Relaxed structures: SrSnO3/KTaO3 on BaTiO3(001)

Each layer is strained to the substrate's lattice, and an alloy is one ordered cell. In a superlattice, the layers' middles were held while the interfaces relaxed.

Bulk SrSnO3, strained in its (001) plane, started from a⁻a⁻c⁻ tilts (SrSnO3), relaxed in r2SCAN:
{"group": "C2/c", "cell": {"a": 9.952, "b": 5.649, "c": 5.649, "beta": 124.2}, "sites": [["O", "4e", 0, 0.2814, 0.75], ["O", "8f", 0.2365, 0.0507, 0.6859], ["Sn", "4c", 0.25, 0.25, 0], ["Sr", "4e", 0, 0.2545, 0.25]]}

A superlattice of the two layers (11 K, 72 O, 13 Sn, 13 Sr and 11 Ta atoms), relaxed in r2SCAN:
120
Lattice="5.649 0 0 0 5.649 0 0 0 48.5172" pbc="T T T"
Ta 5.63 0.015 0.007
Sn 2.824 2.838 0
O 0.065 0.003 1.977
K 2.829 0.012 1.998
O 2.765 2.83 2.036
K 5.643 2.837 1.999
Ta 0.007 0.015 4.004
O 1.409 1.411 4.015
O 4.242 1.41 3.975
Ta 2.823 2.84 3.978
O 1.41 4.244 4.016
O 4.243 4.243 3.976
K 2.828 0.005 5.985
O 5.641 0.002 5.986
O 2.833 2.826 5.989
K 5.648 2.829 5.986
Ta 0 0 7.977
O 1.412 1.412 7.977
O 4.237 1.412 7.977
Ta 2.825 2.825 7.977
O 1.412 4.237 7.977
O 4.237 4.237 7.977
O 0 0 9.972
K 2.825 0 9.972
K 0 2.824 9.972
O 2.824 2.824 9.972
Ta 0 0 11.966
O 1.412 1.412 11.966
O 4.237 1.412 11.966
Ta 2.825 2.825 11.966
O 1.412 4.237 11.966
O 4.237 4.237 11.966
O 0 0 13.96
K 2.824 0 13.96
K 0 2.825 13.96
O 2.825 2.825 13.96
Ta 0.004 0.002 15.95
O 1.41 1.416 15.944
O 1.411 4.24 15.944
O 4.236 1.416 15.962
Ta 2.824 2.827 15.95
O 4.236 4.239 15.962
O 0.026 0.004 17.945
K 2.825 0.011 17.924
K 0.005 2.834 17.939
O 2.789 2.827 17.944
Ta 0.002 0.029 19.945
O 4.223 1.408 19.897
Ta 2.845 2.858 19.945
O 4.207 4.266 19.899
O 1.433 1.389 20.011
O 1.424 4.259 20.002
O 2.94 2.809 21.884
O 5.497 5.636 21.887
Sr 2.834 0.074 21.999
K 0.012 2.86 21.978
O 1.259 1.564 23.842
O 1.679 4.472 23.804
Sn 2.823 2.814 23.993
Sn 0.029 5.625 23.992
O 4.035 1.181 24.121
O 4.431 4.042 24.214
O 0.297 0.044 26.039
Sr 5.642 2.686 26.016
O 2.533 2.87 26.038
Sr 2.847 5.526 26.004
O 4.007 1.177 27.825
O 4.483 3.995 27.832
Sn 2.835 2.825 28.078
Sn 5.648 5.647 28.079
O 1.188 1.638 28.323
O 1.648 4.464 28.324
Sr 2.798 0.151 30.112
O 3.167 2.759 30.122
Sr 0.03 2.974 30.11
O 5.31 5.586 30.121
O 1.191 1.632 31.893
O 1.633 4.456 31.893
Sn 0 0 32.16
Sn 2.825 2.825 32.16
O 4.016 1.193 32.428
O 4.458 4.017 32.428
O 0.347 0.064 34.205
Sr 5.62 2.672 34.205
O 2.478 2.888 34.205
Sr 2.853 5.497 34.205
O 4.016 1.193 35.982
O 4.458 4.017 35.982
Sn 0 0 36.25
Sn 2.825 2.825 36.25
O 1.191 1.632 36.517
O 1.633 4.456 36.517
Sr 2.796 0.152 38.294
O 3.171 2.761 38.294
Sr 0.029 2.977 38.294
O 5.302 5.585 38.294
O 1.187 1.635 40.084
O 1.637 4.459 40.083
Sn 2.828 2.823 40.335
Sn 5.645 5.647 40.335
O 4.01 1.185 40.602
O 4.463 4.009 40.601
O 0.317 0.051 42.381
Sr 5.626 2.674 42.389
O 2.509 2.878 42.383
Sr 2.846 5.498 42.388
O 3.984 1.146 44.235
O 4.489 3.975 44.24
Sn 2.811 2.809 44.428
Sn 0.012 5.634 44.424
O 1.145 1.663 44.638
O 1.673 4.488 44.645
Sr 2.836 0.058 46.501
O 3.059 2.787 46.464
Sr 5.636 2.88 46.502
O 5.447 5.63 46.489
O 1.405 1.377 48.307
O 1.374 4.26 48.302
O 4.292 1.422 48.509
O 4.244 4.294 48.505
